Relaxed structures from a DFT study of an O vacancy near the interface of amorphous HfO2 on amorphous In3GaZn2O8

They can include metastable forms and reference structures, such as a clean host or a free molecule. Learned potentials proposed many of the starting structures, and made any amorphous part.

A periodic cell (Ga10Hf40In30O159Zn20, charge +1, net moment 1 μB), relaxed in r2SCAN:
259
Lattice="11 0 0 0 11 0 0 0 26.6804" pbc="T T T"
O 7.921 0.903 0.019
O 4.328 5.678 0.333
In 1.724 9.208 0.288
O 5.067 10.968 0.553
Ga 0.85 4.002 0.746
O 3.466 8.2 0.766
O 10.55 5.34 0.91
In 9.657 1.733 0.964
Zn 5.056 1.851 1.076
O 0.407 7.731 1.159
O 6.964 5.237 1.406
Zn 6.912 7.33 1.411
O 7.45 9.564 1.485
O 8.866 7.263 1.577
O 0.577 2.537 1.91
In 9.628 9.286 1.869
O 1.939 4.931 2.048
In 4.875 9.445 1.974
O 0.723 10.119 1.997
In 1.883 0.877 2.06
In 3.675 6.425 2.125
Zn 7.242 0.363 2.198
In 8.867 5.186 2.255
O 3.56 2.108 2.416
Ga 0.735 6.366 2.398
O 9.267 0.31 2.528
O 6.383 2.21 2.547
Zn 5.957 4.082 2.543
O 9.126 3.127 2.741
O 5.406 7.545 2.779
O 3.167 10.345 3.017
Zn 3.026 3.714 3.348
O 2.125 7.199 3.344
O 4.579 4.958 3.534
O 5.865 10.638 3.54
O 10.513 5.766 3.655
Zn 4.365 0.842 3.777
In 1.604 9.126 3.761
Zn 7.762 2.311 3.948
In 10.96 3.385 3.921
O 10.314 8.957 4.039
O 7.808 5.527 4.094
O 0.73 1.282 4.24
In 10.044 0.059 4.574
In 5.85 6.541 4.652
In 9.303 7.189 4.777
O 1.852 3.757 4.928
O 8.101 0.645 4.989
O 7.388 8.034 4.956
In 6.738 9.91 5.325
O 3.642 1.451 5.413
O 7.083 3.052 5.642
O 9.791 3.636 5.644
Ga 8.107 4.635 5.73
O 4.021 6.863 5.793
O 1.944 8.932 5.806
In 1.671 1.661 6.123
In 2.699 5.267 6.174
O 4.824 9.718 6.331
O 6.45 5.459 6.372
O 10.812 0.199 6.567
O 9.208 5.997 6.639
Ga 3.535 8.41 6.637
Ga 4.291 0.436 6.817
Zn 5.554 3.566 6.841
In 7.677 1.434 6.975
Zn 0.955 9.732 7.151
O 7.541 10.351 7.227
O 5.6 1.557 7.429
O 1.089 5.672 7.359
O 3.864 4.183 7.454
In 10.611 4.167 7.562
O 2.667 0.251 7.651
Ga 9.145 7.475 7.784
O 0.927 2.477 7.918
O 9.104 2.427 8.062
Zn 6.438 6.124 8.133
O 3.011 8.194 8.442
In 10.377 0.748 8.596
O 7.544 7.64 8.69
O 6.417 4.119 8.762
Zn 1.407 6.799 8.915
O 0.648 9.96 9.023
O 10.428 7.288 9.092
In 7.081 9.78 9.143
Zn 5.455 1.42 9.444
Zn 2.038 2.244 9.472
In 4.386 4.499 9.502
O 9.876 4.572 9.5
In 2.796 10.101 9.501
O 4.982 10.496 9.598
O 7.326 1.242 9.735
O 5.327 6.464 9.726
O 9.131 10.152 9.728
In 8.075 3.399 9.775
O 3.991 2.52 9.894
O 2.684 5.666 10.085
Ga 10.563 8.887 10.247
O 10.469 1.406 10.546
In 3.697 7.414 10.621
O 2.319 0.666 10.737
Ga 9.754 6.027 10.691
O 1.292 7.85 10.768
In 6.937 7.099 11.078
O 6.6 9.126 11.133
O 1.588 3.109 11.193
O 7.971 5.336 11.178
O 9.153 7.741 11.234
In 8.616 0.665 11.296
O 3.493 9.244 11.508
Ga 5.136 10.188 11.603
Zn 0.778 0.427 11.835
O 8.535 2.802 11.793
In 10.63 3.114 11.927
In 3.569 2.026 11.981
In 2.006 4.96 11.989
O 10.835 9.724 12.037
O 3.989 4.147 12.091
O 10.818 5.313 12.074
O 5.424 0.955 12.237
O 5.167 6.859 12.446
In 1.318 8.351 12.806
Zn 8.032 4.354 12.91
O 8.033 10.702 13.005
In 9.088 8.816 13.055
O 10.754 1.407 13.201
Ga 4.928 5.195 13.231
O 2.177 6.473 13.448
O 2.572 1.018 13.554
O 5.167 9.884 13.638
O 6.357 4.189 13.743
O 1.058 3.851 13.842
O 7.635 7.621 13.908
O 10.616 7.587 13.899
Zn 5.78 8.05 13.948
Hf 6.344 0.436 14.224
O 9.265 4.618 14.364
Hf 0.05 5.67 14.37
Zn 3.347 10.401 14.357
Hf 1.149 2.009 14.728
O 2.248 8.783 14.674
Zn 9.768 0.661 14.777
O 4.3 5.336 14.99
O 5.191 1.958 15.054
O 8.049 0.374 15.41
Hf 3.084 6.978 15.391
O 0.491 10.944 15.409
Zn 8.275 6.755 15.489
O 10.39 2.401 15.697
Hf 5.818 3.918 15.726
O 4.862 7.994 15.654
O 1.488 5.823 15.925
O 2.448 2.44 16.209
O 9.998 5.993 16.229
O 5.798 10.776 16.156
O 7.488 2.801 16.321
O 6.984 5.45 16.335
O 3.085 10.766 16.305
Hf 9.244 3.906 16.388
Hf 1.363 9.734 16.703
Hf 4.335 1.249 16.834
O 7.633 7.963 16.994
Hf 5.789 8.94 17.183
Hf 7.777 0.932 17.329
O 4.694 3.41 17.319
O 2.477 7.833 17.289
O 10.79 8.297 17.386
O 0.091 4.107 17.6
Hf 0.608 6.419 17.688
O 9.474 10.689 17.658
Hf 1.971 3.324 17.919
O 8.608 4.643 18.193
O 5.928 1.276 18.308
O 9.187 2.059 18.3
Hf 7.07 6.018 18.317
Hf 9.02 8.812 18.322
O 5.295 7.38 18.4
O 4.478 9.885 18.53
O 7.207 10.03 18.507
O 1.279 10.661 18.494
O 3.343 1.902 18.669
O 2.163 5.167 18.738
O 0.858 2.123 19.12
Hf 10.455 0.551 19.255
O 5.976 4.822 19.334
Hf 5.235 3.006 19.434
Hf 10.014 3.66 19.434
Hf 3.602 8.131 19.381
O 10.655 5.858 19.515
O 8.328 7.184 19.47
O 1.475 7.699 19.744
O 9.995 9.473 19.997
Hf 5.888 10.681 20.037
Hf 2.49 0.658 20.08
O 6.806 2.42 20.512
O 4.5 1.008 20.724
O 9.803 1.928 20.735
O 8.681 4.491 20.725
Hf 1.51 5.758 20.655
O 3.618 6.559 20.663
O 2.707 9.69 20.74
O 5.072 9.01 20.909
O 0.626 0.168 21.015
O 0.466 3.972 21.043
O 4.278 3.664 21.134
Hf 9.276 6.33 21.135
Hf 0.692 9.056 21.193
O 7.315 10.624 21.397
O 2.292 1.9 21.718
O 0.087 6.954 21.889
Hf 7.494 3.442 22.007
Hf 0.31 2.122 22.091
O 8.013 7.582 22.1
Hf 4.393 5.458 22.211
O 6.405 5.157 22.401
O 2.256 5.602 22.541
Hf 4.146 2.106 22.648
Hf 3.897 9.101 22.594
Hf 8.192 9.496 22.68
O 1.95 8.536 22.828
O 10.207 9.367 22.804
O 8.856 5.32 23.09
O 4.206 10.991 23.13
O 6.19 2.313 23.269
O 8.893 2.566 23.302
O 4.785 7.334 23.285
O 4.026 4.009 23.617
O 0.593 0.628 23.74
O 0.44 3.208 23.83
Hf 7.265 6.538 23.813
Hf 1.349 6.83 23.827
O 7.274 8.599 24.285
O 8.608 10.876 24.289
O 3.206 1.782 24.566
Hf 9.727 4.156 24.553
Hf 7.511 1.666 24.704
Hf 10.507 10.194 24.701
O 10.933 5.864 24.902
O 3.731 9.159 24.884
O 6.136 0.137 24.957
O 5.753 5.753 25.006
O 2.798 6.257 25.06
Hf 4.13 0.075 25.283
Hf 1.178 1.834 25.28
O 0.591 8.45 25.261
O 8.054 3.459 25.521
O 8.414 6.224 25.507
Hf 3.857 4.26 25.585
Hf 4.475 7.334 25.596
Hf 7.299 9.824 26.087
O 10.862 0.489 26.23
O 10.602 3.055 26.207
O 9.302 9.092 26.232
O 5.297 3.07 26.309
O 2.177 3.457 26.284
Zn 6.731 4.614 26.295
Hf 10.045 7.075 26.346
O 2.392 0.257 26.551
O 6.026 8.248 26.577

A periodic cell (Ga10Hf40In30O159Zn20), relaxed in r2SCAN:
259
Lattice="11 0 0 0 11 0 0 0 26.6804" pbc="T T T"
O 4.295 5.726 0.319
In 1.683 9.229 0.289
O 5.016 0.062 0.546
O 3.44 8.249 0.721
Ga 0.803 4.066 0.762
O 10.48 5.387 0.938
In 9.631 1.8 0.995
Zn 5.114 1.95 1.118
O 0.357 7.787 1.157
O 6.961 5.29 1.412
Zn 6.857 7.355 1.41
O 8.807 7.34 1.525
O 7.393 9.673 1.478
In 1.91 0.922 1.927
O 0.586 2.565 1.918
In 9.574 9.348 1.864
In 4.86 9.505 1.938
O 0.683 10.205 1.944
O 1.878 5.036 2.022
In 3.61 6.481 2.11
Zn 7.218 0.435 2.302
O 3.555 2.16 2.393
In 8.832 5.287 2.36
Ga 0.665 6.45 2.439
O 9.223 0.371 2.535
O 6.411 2.291 2.603
Zn 6.082 4.201 2.749
O 5.329 7.598 2.729
O 9.148 3.186 2.777
O 3.121 10.398 2.954
Zn 3.003 3.774 3.289
O 2.069 7.316 3.321
O 4.525 5.027 3.511
O 5.787 10.7 3.541
O 10.386 5.977 3.685
In 1.536 9.241 3.748
Zn 4.272 0.88 3.779
In 10.96 3.383 3.98
O 10.279 9.078 3.982
Zn 7.771 2.429 4.05
O 7.567 5.27 4.105
O 0.607 1.317 4.356
In 9.94 0.094 4.606
In 5.765 6.58 4.624
O 7.308 8.072 4.671
O 1.828 3.911 4.806
O 8.024 0.694 5.025
In 9.341 7.421 4.971
In 6.658 9.897 5.284
O 3.489 1.376 5.419
O 9.799 3.795 5.656
O 3.87 6.918 5.708
O 7.098 3.047 5.813
O 1.806 9.199 5.823
Ga 8.05 4.659 5.879
In 1.546 1.264 6.237
In 2.644 5.264 6.158
O 4.737 9.708 6.314
O 6.33 5.548 6.357
Ga 3.365 8.458 6.552
O 10.716 10.959 6.632
Ga 4.264 0.437 6.803
Zn 5.51 3.567 6.869
In 7.634 1.379 7.109
O 7.475 10.272 7.163
Zn 0.512 9.184 7.282
O 5.548 1.553 7.413
O 1.055 5.592 7.423
O 3.835 4.23 7.468
In 10.616 4.071 7.643
O 8.743 5.268 7.607
Ga 9.015 7.148 7.558
O 2.758 0.396 7.838
O 0.87 2.337 7.943
Zn 6.352 6.109 8.134
O 9.103 2.414 8.173
O 2.809 8.163 8.309
O 10.498 7.853 8.358
In 10.385 0.674 8.603
O 7.537 7.608 8.652
O 6.333 4.071 8.808
Zn 1.47 6.729 8.934
In 7.044 9.723 9.102
O 0.702 9.994 9.137
Zn 5.413 1.36 9.421
Zn 2.137 2.028 9.402
O 7.241 0.95 9.536
In 4.327 4.476 9.515
In 2.8 9.975 9.461
In 8.173 3.751 9.652
O 9.095 10.117 9.703
O 4.906 10.407 9.653
O 10.248 4.53 9.799
O 5.343 6.418 9.798
O 4.005 2.485 9.903
Ga 10.469 8.852 10.083
O 2.721 5.688 10.232
O 10.456 1.262 10.557
O 0.641 7.334 10.69
O 2.401 0.544 10.801
Ga 10.081 6.076 10.94
In 7.084 7.062 10.917
In 3.911 7.148 11.127
O 9.149 7.732 11.129
O 6.547 9.045 11.13
In 8.485 0.672 11.176
O 1.66 3.015 11.185
O 8.154 5.339 11.219
O 3.322 9.059 11.501
O 8.467 2.78 11.591
In 10.613 3.065 11.608
Ga 5.079 10.113 11.581
Zn 0.79 0.392 11.827
In 3.599 1.959 11.968
O 10.94 9.64 12.007
O 4.079 4.087 12.115
In 2.062 4.809 12.117
O 5.46 0.888 12.221
O 10.877 5.129 12.32
O 5.492 6.736 12.537
In 1.362 8.25 12.69
Zn 8.073 4.226 12.883
In 9.191 8.829 12.997
O 8.089 10.713 12.96
O 2.661 6.605 13.133
O 10.824 1.525 13.152
Ga 5.027 5.098 13.281
O 2.631 1.012 13.592
O 5.143 9.824 13.585
O 6.428 4.062 13.794
O 10.706 7.439 13.783
O 1.302 3.931 14.015
O 7.795 7.766 14.034
Zn 5.929 8.058 13.964
Hf 6.351 0.403 14.194
Zn 3.328 10.35 14.336
O 9.194 4.574 14.431
Hf 10.99 5.56 14.428
O 2.224 8.734 14.646
Zn 9.787 0.726 14.678
Hf 1.195 2.035 14.696
O 4.34 5.308 15.002
O 5.218 1.914 15.078
O 8.068 0.452 15.36
Hf 3.161 7.017 15.363
O 0.479 10.93 15.371
Zn 8.304 6.733 15.536
O 4.936 7.982 15.64
O 10.436 2.422 15.674
Hf 5.831 3.89 15.771
O 1.508 5.936 15.844
O 5.839 10.727 16.126
O 2.469 2.352 16.244
O 10.002 5.96 16.271
O 3.112 10.701 16.284
O 7.483 2.798 16.388
Hf 9.248 3.86 16.439
O 6.975 5.449 16.358
Hf 1.354 9.735 16.672
Hf 4.337 1.195 16.838
O 7.652 7.94 17.031
Hf 5.822 8.932 17.201
Hf 7.798 0.915 17.308
O 4.662 3.392 17.331
O 2.537 7.843 17.288
O 10.814 8.289 17.372
O 0.144 4.112 17.59
O 9.488 10.682 17.643
Hf 0.658 6.418 17.674
Hf 2.023 3.31 17.919
O 9.238 2.074 18.248
O 8.627 4.647 18.219
O 5.949 1.263 18.294
Hf 7.084 6.02 18.334
Hf 9.047 8.806 18.326
O 5.31 7.382 18.415
O 4.503 9.902 18.517
O 7.231 10.025 18.506
O 1.287 10.674 18.467
O 3.368 1.872 18.676
O 2.192 5.18 18.719
O 0.894 2.134 19.125
Hf 10.483 0.56 19.23
O 5.98 4.809 19.319
Hf 5.243 2.992 19.439
Hf 10.051 3.677 19.439
Hf 3.605 8.148 19.367
O 10.677 5.869 19.503
O 8.343 7.19 19.483
O 1.485 7.715 19.728
O 10.014 9.486 19.986
Hf 5.905 10.7 20.037
Hf 2.5 0.67 20.093
O 6.83 2.43 20.498
Hf 1.525 5.778 20.645
O 3.623 6.576 20.65
O 4.519 1.031 20.726
O 9.825 1.941 20.707
O 8.71 4.497 20.73
O 2.715 9.702 20.728
O 5.083 9.044 20.911
O 0.633 0.178 21.005
O 0.486 3.991 21.037
O 4.286 3.686 21.13
Hf 9.286 6.345 21.145
Hf 0.7 9.071 21.194
O 7.342 10.652 21.379
O 2.292 1.922 21.715
O 0.095 6.983 21.876
Hf 7.487 3.472 21.999
Hf 0.308 2.14 22.091
O 8.024 7.612 22.093
Hf 4.39 5.492 22.217
O 6.404 5.191 22.386
O 2.25 5.64 22.535
Hf 3.903 9.136 22.601
Hf 4.143 2.145 22.655
Hf 8.199 9.524 22.677
O 1.957 8.564 22.823
O 10.215 9.399 22.799
O 4.191 0.038 23.12
O 8.854 5.361 23.075
O 6.18 2.347 23.247
O 8.889 2.604 23.283
O 4.795 7.362 23.267
O 4.02 4.05 23.618
O 0.585 0.674 23.727
O 0.422 3.251 23.82
Hf 7.248 6.581 23.808
Hf 1.332 6.866 23.831
O 7.262 8.641 24.271
O 8.604 10.918 24.265
O 3.192 1.836 24.564
Hf 9.706 4.211 24.555
Hf 7.508 1.708 24.694
Hf 10.496 10.244 24.703
O 6.126 0.184 24.947
O 10.927 5.898 24.92
O 3.753 9.202 24.854
O 5.746 5.796 25.01
O 2.789 6.304 25.036
O 0.572 8.493 25.247
Hf 4.118 0.125 25.281
Hf 1.15 1.897 25.272
O 8.016 3.523 25.477
O 8.403 6.261 25.474
Hf 3.839 4.296 25.594
Hf 4.467 7.375 25.596
Hf 7.288 9.889 26.09
O 10.831 0.563 26.209
O 10.575 3.116 26.212
O 9.283 9.154 26.221
O 5.284 3.108 26.29
O 2.147 3.505 26.299
Zn 6.705 4.645 26.327
Hf 10.003 7.113 26.363
O 2.356 0.282 26.5
O 6.01 8.312 26.567
O 7.924 0.976 26.661

A periodic cell (Ga10Hf40In30O159Zn20, charge +1, net moment 1 μB), relaxed in r2SCAN:
259
Lattice="11 0 0 0 11 0 0 0 26.6804" pbc="T T T"
O 7.926 0.938 0.003
O 4.338 5.711 0.333
In 1.715 9.225 0.289
O 5.058 10.999 0.541
O 3.468 8.235 0.745
Ga 0.84 4.046 0.752
O 10.514 5.366 0.911
In 9.644 1.784 0.977
Zn 5.061 1.875 1.078
O 0.394 7.763 1.155
O 6.978 5.271 1.423
Zn 6.905 7.359 1.418
O 7.42 9.618 1.487
O 8.852 7.311 1.628
In 9.609 9.354 1.837
O 0.579 2.577 1.927
In 1.884 0.917 1.996
O 1.932 5.009 2.012
In 4.864 9.484 1.968
O 0.699 10.175 1.962
In 3.65 6.476 2.111
Zn 7.222 0.408 2.225
In 8.866 5.215 2.303
O 3.554 2.149 2.401
Ga 0.726 6.42 2.415
O 9.234 0.364 2.53
O 6.39 2.251 2.546
Zn 5.924 4.108 2.505
O 9.122 3.159 2.764
O 5.387 7.586 2.77
O 3.137 10.386 2.974
Zn 3.006 3.76 3.322
O 2.108 7.292 3.327
O 4.566 5.001 3.495
O 5.817 10.691 3.543
O 10.502 5.833 3.662
Zn 4.293 0.869 3.785
In 1.551 9.211 3.753
Zn 7.744 2.367 3.981
In 10.961 3.4 3.969
O 10.261 9.037 3.981
O 7.835 5.593 4.181
O 0.658 1.298 4.294
In 9.971 0.091 4.59
In 5.755 6.575 4.652
In 9.221 7.295 4.677
O 1.843 3.859 4.858
O 8.047 0.687 5.023
O 7.277 8.085 4.985
In 6.647 9.975 5.342
O 3.529 1.426 5.416
O 7.069 3.073 5.686
O 9.796 3.703 5.652
O 3.867 6.928 5.728
Ga 8.073 4.643 5.813
O 1.822 9.203 5.811
In 1.566 1.405 6.203
In 2.62 5.282 6.18
O 6.293 5.473 6.324
O 4.732 9.754 6.347
O 10.738 0.053 6.605
Ga 3.375 8.482 6.561
Ga 4.26 0.489 6.824
Zn 5.487 3.589 6.829
In 7.651 1.466 7.051
Zn 0.526 9.292 7.24
O 7.456 10.38 7.234
O 5.568 1.603 7.414
O 8.818 5.464 7.354
O 1.022 5.65 7.417
O 3.807 4.228 7.474
Ga 8.91 7.287 7.549
In 10.573 4.125 7.652
O 2.74 0.452 7.83
O 0.868 2.404 7.936
O 9.102 2.474 8.12
Zn 6.349 6.076 8.11
O 10.395 8.019 8.214
O 2.812 8.207 8.318
In 10.38 0.743 8.584
O 7.435 7.649 8.595
O 6.365 4.124 8.779
Zn 1.492 6.752 8.925
In 6.992 9.728 9.12
O 0.668 10.039 9.13
Zn 5.427 1.409 9.428
Zn 2.126 2.079 9.398
In 2.79 10.023 9.447
In 4.328 4.497 9.508
O 4.94 10.476 9.649
O 7.29 1.3 9.661
O 9.018 10.168 9.712
In 8.068 3.517 9.782
O 10.109 4.517 9.757
O 5.315 6.431 9.784
O 3.997 2.515 9.908
Ga 10.418 8.883 10.042
O 2.705 5.706 10.218
O 10.423 1.3 10.548
O 0.551 7.337 10.58
O 2.39 0.574 10.79
Ga 10.001 6.048 10.889
In 7.026 7.026 10.948
In 3.886 7.167 11.124
O 9.084 7.719 11.07
O 6.495 9.026 11.118
In 8.493 0.664 11.242
O 1.629 3.034 11.171
O 8.082 5.296 11.232
O 3.308 9.09 11.467
Ga 5.058 10.127 11.599
In 10.607 3.066 11.683
Zn 0.768 0.385 11.788
O 8.499 2.757 11.769
In 3.588 1.976 11.973
O 10.901 9.628 11.957
O 4.048 4.1 12.121
In 2.035 4.828 12.094
O 5.442 0.894 12.237
O 10.845 5.159 12.287
O 5.446 6.74 12.544
In 1.33 8.268 12.68
Zn 8.039 4.27 12.934
In 9.154 8.79 12.968
O 8.055 10.655 12.975
O 2.623 6.627 13.095
O 10.832 1.469 13.157
Ga 4.985 5.103 13.3
O 2.635 1.025 13.596
O 5.125 9.82 13.589
O 6.387 4.073 13.817
O 10.682 7.453 13.764
O 1.253 3.926 13.983
O 7.77 7.705 14.003
Zn 5.914 8.059 13.974
Hf 6.337 0.402 14.21
Zn 3.313 10.358 14.341
Hf 10.975 5.572 14.418
O 9.184 4.597 14.451
O 2.208 8.741 14.633
Zn 9.79 0.712 14.703
Hf 1.189 2.031 14.702
O 4.306 5.319 15.018
O 5.214 1.914 15.099
O 8.06 0.468 15.361
Hf 3.146 7.035 15.372
O 0.487 10.941 15.392
Zn 8.291 6.724 15.541
O 4.928 7.986 15.649
O 10.424 2.427 15.664
Hf 5.816 3.894 15.793
O 1.493 5.943 15.827
O 5.834 10.717 16.128
O 2.464 2.348 16.245
O 10.001 5.966 16.279
O 3.111 10.69 16.293
O 7.475 2.809 16.406
Hf 9.248 3.864 16.45
O 6.963 5.45 16.376
Hf 1.35 9.734 16.687
Hf 4.332 1.184 16.847
O 7.657 7.941 17.031
Hf 5.825 8.927 17.207
Hf 7.801 0.921 17.315
O 4.636 3.398 17.349
O 2.535 7.836 17.284
O 10.818 8.286 17.382
O 0.153 4.11 17.591
O 9.492 10.681 17.648
Hf 0.656 6.408 17.672
Hf 2.037 3.306 17.925
O 8.635 4.647 18.234
O 5.95 1.26 18.295
O 9.245 2.074 18.252
Hf 7.086 6.016 18.348
Hf 9.051 8.803 18.331
O 5.316 7.375 18.422
O 4.506 9.896 18.526
O 7.235 10.025 18.511
O 1.293 10.666 18.482
O 3.37 1.857 18.683
O 2.197 5.18 18.721
O 0.899 2.131 19.131
Hf 10.488 0.557 19.237
O 5.991 4.798 19.335
Hf 5.246 2.983 19.442
Hf 10.065 3.672 19.443
Hf 3.615 8.139 19.374
O 10.687 5.862 19.512
O 8.352 7.187 19.492
O 1.496 7.709 19.736
O 10.02 9.481 19.994
Hf 5.915 10.692 20.042
Hf 2.508 0.656 20.099
O 6.835 2.41 20.502
Hf 1.536 5.77 20.648
O 4.527 1.02 20.734
O 9.831 1.935 20.714
O 8.728 4.487 20.75
O 3.635 6.569 20.661
O 2.725 9.691 20.74
O 5.094 9.029 20.913
O 0.641 0.171 21.014
O 0.501 3.98 21.045
O 4.294 3.671 21.137
Hf 9.298 6.338 21.148
Hf 0.708 9.061 21.197
O 7.347 10.642 21.392
O 2.306 1.906 21.726
O 0.107 6.97 21.885
Hf 7.499 3.452 21.997
Hf 0.323 2.128 22.09
O 8.032 7.598 22.103
Hf 4.407 5.472 22.216
O 6.421 5.175 22.39
O 2.268 5.623 22.542
Hf 3.914 9.115 22.596
Hf 4.157 2.126 22.657
Hf 8.209 9.511 22.68
O 1.966 8.55 22.83
O 10.224 9.384 22.807
O 4.206 0.01 23.127
O 8.868 5.354 23.102
O 6.198 2.332 23.263
O 8.902 2.587 23.291
O 4.806 7.347 23.28
O 4.036 4.029 23.623
O 0.601 0.65 23.74
O 0.446 3.228 23.826
Hf 7.267 6.564 23.812
Hf 1.355 6.849 23.831
O 7.276 8.626 24.28
O 8.616 10.897 24.283
O 3.214 1.809 24.57
Hf 9.735 4.178 24.55
Hf 7.523 1.688 24.7
Hf 10.512 10.222 24.705
O 6.138 0.166 24.95
O 10.934 5.889 24.911
O 3.749 9.175 24.87
O 5.758 5.769 25.003
O 2.804 6.279 25.059
Hf 4.13 0.094 25.276
Hf 1.179 1.866 25.28
O 0.588 8.475 25.259
O 8.057 3.488 25.509
O 8.402 6.26 25.518
Hf 3.862 4.286 25.594
Hf 4.487 7.355 25.594
Hf 7.293 9.858 26.086
O 10.854 0.53 26.226
O 10.606 3.088 26.211
O 9.296 9.122 26.242
O 5.306 3.11 26.326
O 2.177 3.481 26.295
Zn 6.752 4.653 26.303
Hf 10.037 7.09 26.359
O 2.385 0.276 26.531
O 6.034 8.27 26.572
